Relaxed structures from a DFT study of these cases:
- a Si dangling bond (backed by two Si and one O) with B in place of the Si near the interface of La-doped HfO2/SiO2 on Si(001)
- a Si dangling bond (backed by two Si and one O) near the interface of La-doped HfO2/SiO2 on Si(001)

They can include metastable forms and reference structures, such as a clean host or a free molecule. Learned potentials proposed many of the starting structures, and made any amorphous part.

A periodic cell (BH3Hf29La4O128Si121, charge -2), relaxed in r2SCAN:
286
Lattice="10.8885 0 0 0 10.8885 0 -0.2157 0.2866 38.3443" pbc="T T T"
Si 7.322 1.51 0.179
O 5.415 5.622 0.15
Si 3.596 9.43 0.336
Si 9.176 4.011 0.494
Si 1.61 7.038 0.522
Si 9.937 10.056 0.549
Si 4.34 4.417 0.569
Si 0.673 0.961 0.67
B 6.212 6.445 0.901
Si 5.506 2.633 1.521
Si 5.394 8.235 1.52
Si 7.913 5.584 1.7
Si 10.847 8.227 1.701
Si 2.515 0.016 1.791
Si 8.22 0.096 1.817
Si 10.707 2.805 1.835
Si 2.741 5.52 1.876
Si 4.023 1.411 2.962
Si 9.405 6.871 3.008
Si 6.709 9.581 2.978
Si 1.285 4.141 3.106
Si 6.725 4.055 3.065
Si 4.082 6.965 3.13
Si 1.248 9.536 3.198
Si 9.422 1.483 3.271
Si 5.354 0.05 4.357
Si 2.678 2.761 4.397
Si 5.388 5.485 4.4
Si 10.778 5.527 4.395
Si 8.072 8.238 4.381
Si 10.806 0.058 4.5
Si 8.034 2.808 4.544
Si 2.654 8.221 4.503
Si 1.317 1.415 5.811
Si 6.664 1.398 5.811
Si 3.999 4.153 5.768
Si 9.449 4.184 5.814
Si 1.258 6.848 5.802
Si 6.752 6.848 5.77
Si 4.023 9.61 5.798
Si 9.418 9.579 5.794
Si 5.329 2.79 7.147
Si 10.815 2.793 7.128
Si 2.628 5.486 7.131
Si 5.379 8.217 7.116
Si 10.8 8.233 7.14
Si 8.062 10.937 7.135
Si 2.665 0.059 7.17
Si 8.101 5.53 7.171
Si 3.991 1.436 8.534
Si 9.433 1.419 8.477
Si 1.278 4.14 8.505
Si 6.719 4.144 8.499
Si 4.002 6.859 8.477
Si 9.46 6.891 8.525
Si 1.283 9.581 8.515
Si 6.723 9.579 8.501
Si 5.387 0.077 9.842
Si 10.824 0.101 9.837
Si 8.05 2.746 9.844
Si 5.362 5.513 9.845
Si 10.83 5.521 9.843
Si 2.604 2.774 9.868
Si 2.645 8.194 9.852
Si 8.083 8.24 9.856
Si 9.452 4.121 11.126
Si 3.99 4.129 11.187
Si 6.73 6.872 11.214
Si 4.023 9.598 11.161
Si 9.444 9.642 11.172
Si 1.261 1.443 11.272
Si 6.69 1.421 11.284
Si 1.307 6.831 11.256
Si 8.092 5.428 12.468
Si 5.38 8.277 12.529
Si 10.815 8.281 12.48
Si 2.695 10.95 12.531
Si 5.252 2.775 12.617
Si 10.758 2.841 12.579
Si 2.663 5.413 12.608
Si 8.118 10.973 12.592
Si 9.478 6.825 13.734
Si 6.691 4.144 13.882
Si 4.045 6.87 13.851
Si 1.306 9.625 13.853
Si 6.754 9.609 13.943
Si 9.413 1.507 13.985
Si 1.287 4.05 14.049
Si 3.886 1.417 14.076
Si 0.31 0.465 15.067
Si 0.227 5.853 15.096
Si 7.92 7.901 15.062
Si 2.476 8.034 15.108
Si 5.634 5.781 15.174
Si 5.606 0.308 15.259
Si 7.753 2.609 15.29
Si 1.972 2.163 15.383
O 1.341 6.955 15.604
O 6.795 6.863 15.679
O 6.681 1.448 15.781
O 8.852 8.374 16.347
H 5.032 5.208 16.41
H 10.794 10.858 16.405
O 10.447 5.437 16.541
O 3.178 8.558 16.511
O 5.025 10.497 16.642
O 8.209 3.405 16.671
O 2.03 2.34 17.084
Si 3.785 9.775 17.356
O 2.616 10.796 17.735
Si 8.895 8.314 17.933
Si 10.505 5.634 18.112
Si 8.139 3.961 18.171
Si 1.905 1.247 18.29
O 7.233 5.301 18.364
O 7.425 7.982 18.522
O 9.42 9.737 18.453
O 9.872 7.109 18.559
O 0.359 0.834 18.652
O 9.613 4.417 18.704
O 1.094 5.602 18.775
O 4.324 9.184 18.794
O 7.519 2.809 19.108
O 5.183 6.693 19.082
Si 6.807 6.626 19.182
Si 10.289 10.683 19.434
O 2.58 1.686 19.708
Si 4.267 7.849 19.73
O 5.709 0.989 19.877
O 2.791 7.226 20.011
O 3.196 4.661 20.128
Si 2.038 5.783 20.067
Si 6.552 2.289 20.276
O 0.293 9.573 20.272
O 9.339 0.574 20.454
O 5.579 3.575 20.676
O 7.266 6.667 20.74
O 2.844 9.902 20.879
O 5.077 8.452 21.028
Hf 4.734 10.584 21.021
O 0.585 3.1 21.253
Si 4.252 4.295 21.3
O 1.055 5.674 21.387
La 9.92 7.412 21.438
Si 1.384 9.79 21.492
Hf 2.125 1.946 21.631
O 7.427 2.099 21.638
O 9.486 5.003 21.59
O 8.454 9.169 21.649
Si 0.051 4.423 21.964
Hf 8.328 0.278 22.116
O 4.887 5.569 22.071
O 1.054 0.317 22.249
O 3.929 0.924 22.321
Hf 6.763 8.288 22.305
O 6.295 10.391 22.329
O 3.447 3.403 22.376
O 1.069 8.557 22.443
La 7.312 4.6 22.461
O 7.79 6.797 23.155
O 9.592 0.56 23.555
O 0.041 4.168 23.552
O 2.621 6.815 23.719
O 10.197 7.411 23.737
O 5.278 8.126 23.832
O 1.967 1.979 23.939
Hf 4.47 6.364 23.918
O 5.796 2.537 24.071
Hf 4 1.746 24.187
O 7.556 9.117 24.333
O 6.167 5.132 24.445
Hf 1.119 7.883 24.448
Hf 0.454 0.804 24.493
Hf 8.629 7.473 24.957
O 1.335 9.936 24.96
O 4.164 10.805 25.025
Hf 5.862 9.708 25.273
Hf 10.717 4.303 25.508
O 0.768 6.061 25.464
O 8.982 5.474 25.562
O 10.398 2.161 25.714
Hf 6 3.65 25.768
O 4.177 5.875 25.865
O 4.212 2.672 26.171
O 9.857 8.456 26.228
O 2.233 7.951 26.299
O 7.705 2.934 26.383
O 4.807 8.655 26.585
Hf 2.778 9.882 26.578
O 6.686 10.865 26.655
O 1.887 0.861 26.805
O 1.53 4.015 26.785
Hf 2.314 5.958 26.778
O 7.422 7.395 26.804
O 6.332 5.027 27.339
Hf 9.18 1.978 27.418
Hf 5.398 6.846 27.362
O 9.878 4.095 27.517
Hf 8.311 5.468 27.54
O 9.707 10.909 27.714
Hf 3.224 1.976 27.834
O 4.1 10.884 27.95
Hf 9.039 8.802 27.996
O 3.791 5.955 28.302
O 1.074 6.148 28.393
O 1.762 9.548 28.44
Hf 6.173 0.329 28.536
O 9.231 6.831 28.689
O -0.126 2.146 28.789
Hf 0.686 4.058 28.775
O 7.641 1.77 28.93
O 5.068 2.115 29.05
O 7.439 9.589 29.042
O 2.529 3.395 29.146
Hf 0.394 11.065 29.123
O 5.797 7.21 29.307
O 8.064 4.647 29.423
O 10.382 9.174 29.482
O 2.309 0.923 29.591
Hf 1.194 7.723 29.729
O 3.266 8.019 29.821
Hf 3.271 10.03 30.004
Hf 6.744 3.285 30.126
O 5.281 10.212 30.163
Hf 4.147 6.158 30.256
O 5.158 4.433 30.478
O -0.023 4.639 30.634
Hf 6.481 8.614 30.651
O 2.152 5.87 30.8
Hf 9.105 5.892 30.829
O 8.114 7.602 30.936
O -0.17 7.156 31.02
O -0.024 0.533 31.139
La 3.623 2.336 31.142
O 1.542 9.228 31.226
O 6.139 2.007 31.643
O 1.223 2.92 31.755
O 7.894 4.263 31.835
Si 1.372 4.705 31.758
O 5.127 7.415 31.77
O 3.377 10.901 31.883
La 9.803 8.973 32.006
Si 0.09 1.79 32.164
O 9.46 2.309 32.241
O 3.042 4.38 32.387
O 7.272 9.595 32.461
O 9.31 6.503 32.946
Si 8.529 3.365 33.039
O 0.736 5.25 33.127
Hf 2.321 9.728 33.114
Si 6.054 1.972 33.271
Si 4.649 7.441 33.342
O 3.126 7.955 33.391
O 4.835 3.047 33.583
O 0.544 1.34 33.673
Si 3.967 4.454 33.727
O 5.793 0.466 33.796
O 4.791 5.865 33.793
O 7.41 2.566 33.89
Si 10.219 5.572 33.881
O 0.325 9.747 33.881
Si 6.514 9.872 33.885
O 9.424 4.166 34.092
O 5.538 8.57 34.102
O 3.078 10.73 34.645
Si 0.064 11.111 34.791
O 3.056 4.366 35.008
O 7.437 9.906 35.217
O 9.44 0.556 35.251
O 10.574 6.12 35.341
Si 2.652 0.423 36.081
O 1.023 11.041 36.082
O 2.812 2.039 36.169
Si 2.55 3.62 36.345
Si 8.27 10.844 36.267
O 1.002 4.067 36.51
Si 0.093 5.405 36.743
O 7.261 0.997 37.025
O 3.495 10.583 37.256
O 9.08 9.984 37.372
O 3.449 4.191 37.526
O 9.646 4.981 37.516
O 0.898 6.536 37.529
H 0.806 1.785 37.689
O 7.982 3.138 38.21
O 2.408 8.463 38.263

A periodic cell (BH3Hf29La4O128Si121, charge -2), relaxed in r2SCAN:
286
Lattice="10.8885 0 0 0 10.8885 0 -0.2157 0.2866 38.3443" pbc="T T T"
Si 7.33 1.505 0.173
O 5.419 5.618 0.154
Si 3.597 9.425 0.342
Si 9.181 4.007 0.494
Si 1.611 7.033 0.516
Si 9.947 10.054 0.548
Si 4.344 4.411 0.569
Si 0.682 0.957 0.672
B 6.216 6.441 0.903
Si 5.509 2.625 1.519
Si 5.395 8.231 1.524
Si 7.916 5.58 1.7
Si 10.85 8.222 1.701
Si 8.224 0.09 1.812
Si 10.71 2.8 1.835
Si 2.517 10.898 1.799
Si 2.74 5.514 1.872
Si 4.026 1.407 2.963
Si 9.407 6.868 3.009
Si 6.712 9.578 2.977
Si 6.726 4.05 3.063
Si 1.286 4.137 3.106
Si 4.079 6.959 3.128
Si 1.248 9.529 3.201
Si 9.423 1.478 3.269
Si 5.355 0.046 4.358
Si 2.678 2.757 4.397
Si 5.387 5.479 4.399
Si 10.779 5.523 4.395
Si 8.072 8.234 4.38
Si 10.804 0.053 4.501
Si 8.034 2.804 4.543
Si 2.654 8.215 4.504
Si 1.315 1.411 5.81
Si 6.664 1.395 5.811
Si 3.998 4.149 5.767
Si 9.448 4.18 5.813
Si 1.257 6.843 5.803
Si 6.75 6.843 5.768
Si 4.023 9.606 5.798
Si 9.416 9.575 5.795
Si 5.327 2.786 7.146
Si 10.813 2.789 7.127
Si 2.627 5.481 7.132
Si 5.377 8.212 7.116
Si 10.798 8.229 7.141
Si 8.059 10.933 7.135
Si 2.663 0.055 7.169
Si 8.099 5.526 7.169
Si 3.988 1.433 8.533
Si 9.431 1.416 8.476
Si 1.275 4.135 8.504
Si 6.715 4.141 8.498
Si 3.999 6.856 8.476
Si 9.456 6.887 8.525
Si 1.28 9.578 8.514
Si 6.72 9.575 8.5
Si 5.383 0.073 9.841
Si 10.821 0.098 9.836
Si 8.046 2.743 9.842
Si 5.358 5.51 9.844
Si 10.826 5.518 9.841
Si 2.6 2.77 9.867
Si 2.641 8.191 9.851
Si 8.079 8.236 9.856
Si 9.447 4.118 11.124
Si 3.984 4.127 11.185
Si 6.724 6.869 11.213
Si 4.017 9.595 11.159
Si 9.439 9.64 11.17
Si 1.256 1.44 11.272
Si 6.685 1.417 11.282
Si 1.302 6.828 11.254
Si 8.086 5.424 12.465
Si 5.373 8.274 12.527
Si 10.81 8.279 12.478
Si 2.689 10.948 12.53
Si 5.246 2.771 12.613
Si 10.752 2.839 12.576
Si 2.656 5.411 12.606
Si 8.112 10.971 12.59
Si 9.471 6.823 13.729
Si 6.683 4.141 13.877
Si 4.037 6.869 13.851
Si 1.299 9.623 13.852
Si 6.746 9.607 13.94
Si 9.406 1.505 13.983
Si 1.278 4.051 14.046
Si 3.879 1.416 14.074
Si 0.305 0.466 15.064
Si 0.218 5.852 15.094
Si 7.91 7.898 15.055
Si 2.467 8.031 15.109
Si 5.627 5.777 15.169
Si 5.598 0.307 15.256
Si 7.745 2.607 15.285
Si 1.965 2.166 15.379
O 1.332 6.952 15.606
O 6.788 6.859 15.674
O 6.674 1.447 15.779
O 8.841 8.371 16.341
H 5.026 5.202 16.404
H 10.788 10.86 16.402
O 10.43 5.436 16.536
O 3.166 8.558 16.514
O 5.015 10.496 16.639
O 8.197 3.408 16.664
O 2.016 2.346 17.081
Si 3.772 9.78 17.352
O 2.603 10.803 17.728
Si 8.881 8.315 17.926
Si 10.485 5.634 18.107
Si 8.117 3.967 18.162
Si 1.891 1.252 18.285
O 7.214 5.308 18.352
O 9.41 9.738 18.44
O 7.41 7.987 18.518
O 9.855 7.109 18.555
O 0.347 0.836 18.651
O 9.591 4.42 18.702
O 1.075 5.6 18.768
O 4.304 9.197 18.798
O 7.488 2.816 19.095
O 5.164 6.702 19.069
Si 6.788 6.631 19.173
Si 10.268 10.687 19.425
O 2.567 1.691 19.703
Si 4.247 7.853 19.723
O 5.676 1.001 19.868
O 2.769 7.233 19.998
O 3.174 4.667 20.125
Si 2.016 5.79 20.058
Si 6.521 2.3 20.264
O 0.264 9.579 20.277
O 9.308 0.581 20.433
O 5.555 3.59 20.67
O 7.241 6.667 20.733
O 2.81 9.912 20.883
O 5.048 8.454 21.025
Hf 4.705 10.586 21.006
O 0.574 3.112 21.251
Si 4.229 4.308 21.298
O 1.036 5.688 21.381
La 9.896 7.414 21.44
Si 1.352 9.804 21.498
Hf 2.114 1.956 21.624
O 7.397 2.107 21.623
O 9.469 5.001 21.602
O 8.425 9.17 21.633
Si 0.041 4.434 21.966
Hf 8.289 0.281 22.088
O 4.856 5.583 22.071
O 1.02 0.339 22.243
O 3.911 0.927 22.316
Hf 6.736 8.289 22.299
O 6.267 10.394 22.311
O 3.429 3.411 22.374
La 7.287 4.602 22.461
O 1.032 8.59 22.467
O 7.77 6.8 23.145
O 9.544 0.566 23.532
O 0.056 4.182 23.553
O 2.592 6.852 23.747
O 10.179 7.395 23.729
O 5.258 8.131 23.831
Hf 4.439 6.376 23.92
O 1.957 1.973 23.951
O 5.782 2.545 24.063
Hf 3.989 1.749 24.181
O 7.535 9.118 24.32
Hf 0.409 0.811 24.448
O 6.143 5.136 24.441
Hf 1.078 7.913 24.474
Hf 8.608 7.47 24.947
O 1.315 9.982 24.988
O 4.15 10.815 25.04
Hf 5.852 9.709 25.277
Hf 10.713 4.319 25.507
O 0.747 6.086 25.483
O 8.966 5.473 25.556
O 10.401 2.171 25.695
Hf 5.992 3.649 25.766
O 4.165 5.883 25.868
O 4.203 2.662 26.174
O 9.866 8.458 26.19
O 2.216 7.973 26.31
O 7.696 2.916 26.366
O 4.797 8.654 26.587
Hf 2.782 9.888 26.598
O 6.699 10.85 26.655
O 1.525 4.036 26.78
Hf 2.306 5.975 26.78
O 7.418 7.404 26.79
O 1.832 0.825 26.984
O 6.335 5.029 27.33
Hf 9.182 1.988 27.407
Hf 5.399 6.846 27.361
O 9.873 4.104 27.513
Hf 8.314 5.484 27.544
O 9.726 10.921 27.674
Hf 3.259 1.971 27.871
O 4.134 10.885 27.948
Hf 9.068 8.815 27.976
O 3.791 5.972 28.307
O 1.081 6.155 28.402
Hf 6.197 0.323 28.539
O 1.831 9.517 28.473
O 9.241 6.853 28.667
O -0.116 2.161 28.774
Hf 0.697 4.061 28.77
O 7.66 1.775 28.925
O 7.472 9.588 29.042
Hf 0.462 11.084 29.026
O 5.09 2.109 29.061
O 2.543 3.398 29.149
O 5.821 7.201 29.303
O 8.068 4.668 29.428
O 10.438 9.19 29.433
O 2.364 0.924 29.632
Hf 1.235 7.719 29.745
O 3.307 8.013 29.877
Hf 3.304 10.023 30.039
Hf 6.774 3.282 30.138
O 5.313 10.209 30.169
Hf 4.174 6.148 30.263
O 5.183 4.42 30.482
O -0.006 4.644 30.636
Hf 6.508 8.604 30.651
O 2.175 5.861 30.8
Hf 9.127 5.896 30.845
O 8.151 7.616 30.932
O -0.156 7.173 31.015
O 0.019 0.53 31.075
La 3.651 2.326 31.166
O 1.56 9.21 31.256
O 6.16 1.997 31.651
O 1.243 2.917 31.748
O 7.925 4.231 31.832
Si 1.396 4.697 31.757
O 5.175 7.387 31.779
La 9.846 9.031 31.946
O 3.412 10.876 31.915
Si 0.117 1.767 32.125
O 9.476 2.262 32.217
O 3.072 4.373 32.388
O 7.294 9.596 32.457
O 9.318 6.449 32.93
Si 8.566 3.327 33.028
O 0.773 5.254 33.127
Hf 2.346 9.699 33.135
Si 6.08 1.96 33.279
Si 4.689 7.422 33.349
O 3.164 7.929 33.398
O 0.567 1.306 33.636
O 4.861 3.037 33.596
Si 3.992 4.445 33.733
O 5.814 0.456 33.804
O 4.826 5.848 33.806
O 7.442 2.547 33.891
Si 10.243 5.542 33.87
O 0.338 9.724 33.881
Si 6.541 9.863 33.884
O 9.484 4.114 34.071
O 5.572 8.557 34.105
O 3.1 10.713 34.661
Si 0.079 11.1 34.773
O 3.066 4.356 35.004
O 9.457 0.556 35.236
O 7.46 9.899 35.218
O 10.572 6.1 35.332
Si 2.661 0.42 36.086
O 1.032 11.045 36.071
O 2.823 2.036 36.173
Si 2.559 3.617 36.343
Si 8.292 10.845 36.259
O 1.012 4.064 36.511
Si 0.097 5.399 36.738
O 7.28 0.997 37.017
O 3.496 10.586 37.27
O 9.102 9.988 37.366
O 3.459 4.193 37.521
O 9.653 4.974 37.516
O 0.897 6.538 37.519
H 0.823 1.776 37.691
O 7.984 3.138 38.211
O 2.41 8.46 38.263

A periodic cell (BH3Hf29La4O128Si121, charge -1, net moment 1 μB), relaxed in r2SCAN:
286
Lattice="10.8885 0 0 0 10.8885 0 -0.2157 0.2866 38.3443" pbc="T T T"
Si 7.32 1.506 0.163
O 5.42 5.628 0.158
Si 3.59 9.435 0.31
Si 9.173 4.013 0.474
Si 4.339 4.415 0.54
Si 1.608 7.037 0.508
Si 9.93 10.05 0.53
Si 0.666 0.966 0.643
B 6.219 6.458 0.884
Si 5.502 2.631 1.505
Si 5.387 8.248 1.511
Si 7.917 5.586 1.692
Si 10.848 8.227 1.694
Si 2.51 0.024 1.773
Si 8.22 0.096 1.809
Si 10.704 2.807 1.823
Si 2.741 5.516 1.861
Si 4.018 1.416 2.949
Si 9.405 6.875 3.002
Si 6.71 9.584 2.97
Si 1.285 4.141 3.093
Si 6.72 4.055 3.052
Si 4.076 6.964 3.116
Si 1.251 9.542 3.184
Si 9.421 1.486 3.259
Si 5.351 0.054 4.349
Si 2.676 2.764 4.39
Si 5.385 5.487 4.397
Si 10.779 5.527 4.389
Si 8.071 8.24 4.376
Si 10.805 0.061 4.497
Si 8.032 2.812 4.536
Si 2.655 8.224 4.495
Si 1.318 1.418 5.804
Si 6.663 1.401 5.802
Si 3.997 4.154 5.761
Si 9.448 4.184 5.806
Si 6.752 6.85 5.764
Si 1.259 6.85 5.794
Si 4.024 9.612 5.791
Si 9.416 9.58 5.788
Si 5.329 2.791 7.142
Si 10.813 2.796 7.126
Si 2.628 5.488 7.128
Si 5.378 8.219 7.114
Si 10.799 8.234 7.136
Si 8.061 10.938 7.13
Si 2.666 0.061 7.165
Si 8.101 5.529 7.167
Si 3.992 1.438 8.529
Si 9.433 1.42 8.474
Si 1.278 4.141 8.501
Si 6.718 4.144 8.495
Si 4.002 6.86 8.474
Si 9.459 6.891 8.52
Si 1.284 9.582 8.509
Si 6.723 9.581 8.497
Si 5.386 0.079 9.842
Si 10.822 0.098 9.836
Si 8.051 2.749 9.845
Si 5.36 5.511 9.846
Si 10.828 5.522 9.844
Si 2.606 2.777 9.867
Si 2.646 8.198 9.854
Si 8.084 8.241 9.855
Si 9.453 4.121 11.13
Si 3.989 4.128 11.19
Si 6.73 6.87 11.21
Si 4.025 9.6 11.162
Si 9.444 9.64 11.171
Si 1.262 1.442 11.266
Si 6.69 1.423 11.284
Si 1.307 6.832 11.253
Si 8.091 5.426 12.478
Si 5.382 8.277 12.535
Si 10.81 8.28 12.487
Si 2.696 10.949 12.538
Si 5.252 2.776 12.627
Si 10.758 2.84 12.585
Si 2.663 5.414 12.615
Si 8.121 10.971 12.596
Si 9.476 6.822 13.743
Si 6.69 4.144 13.894
Si 4.045 6.871 13.856
Si 1.298 9.629 13.855
Si 6.758 9.607 13.947
Si 9.416 1.503 13.992
Si 3.892 1.412 14.086
Si 1.286 4.052 14.056
Si 0.306 0.461 15.085
Si 0.223 5.847 15.116
Si 7.927 7.905 15.083
Si 2.477 8.04 15.113
Si 5.63 5.782 15.19
Si 5.608 0.298 15.275
Si 7.759 2.611 15.308
Si 1.974 2.165 15.406
O 1.342 6.954 15.584
O 6.793 6.867 15.672
O 6.685 1.444 15.771
H 5.026 5.212 16.424
O 8.864 8.368 16.357
H 10.792 10.854 16.421
O 3.177 8.564 16.506
O 10.456 5.435 16.557
O 5.037 10.48 16.646
O 8.212 3.406 16.678
O 2.026 2.343 17.09
Si 3.79 9.77 17.369
O 2.627 10.809 17.713
Si 8.9 8.311 17.95
Si 10.511 5.628 18.134
Si 8.139 3.958 18.188
Si 1.909 1.244 18.305
O 7.237 5.299 18.362
O 7.424 7.975 18.514
O 9.425 9.736 18.457
O 0.363 0.824 18.641
O 9.876 7.103 18.565
O 9.618 4.405 18.707
O 1.103 5.595 18.786
O 4.321 9.168 18.791
O 7.518 2.797 19.108
O 5.186 6.69 19.086
Si 6.809 6.622 19.19
Si 10.298 10.678 19.444
O 2.586 1.68 19.713
Si 4.271 7.844 19.745
O 5.721 0.976 19.884
O 2.796 7.219 20.022
O 3.209 4.657 20.136
Si 2.046 5.774 20.084
Si 6.561 2.277 20.288
O 0.313 9.567 20.264
O 9.356 0.573 20.464
O 5.586 3.561 20.683
O 7.276 6.665 20.74
O 2.863 9.89 20.878
O 5.093 8.451 21.03
Hf 4.748 10.584 21.047
O 0.587 3.092 21.244
Si 4.263 4.287 21.311
O 1.059 5.661 21.398
La 9.929 7.405 21.459
Si 1.402 9.779 21.49
Hf 2.126 1.943 21.646
O 7.442 2.09 21.644
O 9.487 4.996 21.569
O 8.464 9.17 21.645
Si 0.045 4.409 21.959
Hf 8.348 0.271 22.132
O 4.91 5.557 22.077
O 1.07 0.303 22.247
O 3.935 0.927 22.327
Hf 6.778 8.284 22.312
O 3.45 3.403 22.385
O 1.083 8.542 22.432
O 6.308 10.39 22.351
La 7.327 4.589 22.48
O 7.817 6.795 23.149
O 0.01 4.146 23.545
O 9.615 0.548 23.567
O 2.643 6.806 23.698
O 10.213 7.412 23.748
O 5.293 8.119 23.832
O 1.967 1.979 23.933
Hf 4.488 6.357 23.92
O 5.793 2.557 24.068
Hf 4.004 1.751 24.198
O 7.569 9.113 24.333
Hf 1.145 7.865 24.439
Hf 0.474 0.794 24.519
O 6.196 5.146 24.458
O 1.352 9.914 24.95
Hf 8.641 7.472 24.964
O 4.177 10.803 25.017
Hf 5.87 9.706 25.268
O 0.794 6.034 25.441
Hf 10.719 4.29 25.506
O 8.995 5.474 25.565
O 10.397 2.152 25.722
Hf 5.999 3.66 25.774
O 4.185 5.854 25.863
O 4.214 2.674 26.171
O 9.857 8.451 26.241
O 2.244 7.931 26.295
O 7.705 2.943 26.386
O 4.809 8.653 26.579
Hf 2.781 9.869 26.569
O 1.898 0.863 26.745
O 6.687 10.866 26.651
O 1.534 3.994 26.789
Hf 2.32 5.938 26.777
O 7.423 7.391 26.807
Hf 9.174 1.972 27.419
O 6.332 5.026 27.352
Hf 5.397 6.844 27.362
O 9.879 4.087 27.513
Hf 8.312 5.461 27.537
O 9.7 10.903 27.722
Hf 3.206 1.975 27.819
O 4.087 10.882 27.944
Hf 9.03 8.798 28
O 3.79 5.95 28.3
O 1.067 6.139 28.382
O 1.744 9.551 28.425
Hf 6.164 0.329 28.53
O 9.225 6.822 28.696
O -0.134 2.138 28.792
Hf 0.678 4.051 28.774
O 7.632 1.765 28.928
O 5.058 2.114 29.041
O 7.428 9.587 29.041
O 2.523 3.392 29.147
Hf 0.375 11.057 29.141
O 5.788 7.21 29.307
O 8.07 4.634 29.419
O 10.367 9.169 29.492
O 2.292 0.921 29.573
Hf 1.185 7.716 29.717
O 3.255 8.019 29.807
Hf 3.263 10.029 29.984
Hf 6.738 3.284 30.118
O 5.27 10.212 30.157
Hf 4.139 6.156 30.254
O 5.155 4.433 30.471
O -0.028 4.635 30.633
Hf 6.471 8.615 30.645
O 2.139 5.88 30.789
Hf 9.097 5.893 30.816
O 8.102 7.6 30.937
O -0.175 7.15 31.016
La 3.618 2.336 31.124
O -0.028 0.534 31.157
O 1.533 9.229 31.214
O 6.135 2.01 31.639
Si 1.366 4.71 31.747
O 1.224 2.923 31.76
O 7.886 4.273 31.834
O 5.113 7.416 31.77
O 3.369 10.902 31.867
La 9.791 8.963 32.005
Si 0.086 1.8 32.17
O 9.457 2.321 32.243
O 3.047 4.396 32.364
O 7.262 9.599 32.458
O 9.308 6.518 32.947
Si 8.522 3.376 33.035
O 0.735 5.252 33.122
Hf 2.311 9.731 33.091
Si 6.049 1.979 33.265
Si 4.636 7.446 33.34
O 3.113 7.962 33.391
O 4.831 3.055 33.582
O 0.537 1.357 33.685
Si 3.96 4.46 33.71
O 5.788 0.475 33.798
O 4.776 5.873 33.804
O 7.404 2.574 33.888
Si 10.217 5.579 33.868
O 0.32 9.755 33.879
Si 6.501 9.876 33.876
O 9.416 4.178 34.092
O 5.524 8.577 34.102
O 3.073 10.745 34.626
Si 0.064 11.116 34.785
O 3.022 4.353 34.976
O 7.427 9.906 35.212
O 9.44 0.558 35.261
O 10.581 6.122 35.333
Si 2.65 0.426 36.061
O 1.023 11.043 36.083
O 2.813 2.04 36.192
Si 2.547 3.622 36.325
Si 8.264 10.839 36.252
O 1.002 4.065 36.528
Si 0.091 5.405 36.727
O 7.257 0.992 37.024
O 3.496 10.581 37.24
O 9.064 9.977 37.369
O 3.464 4.216 37.489
O 9.641 4.986 37.505
O 0.887 6.536 37.526
H 0.785 1.794 37.664
O 7.976 3.138 38.207
O 2.406 8.463 38.257
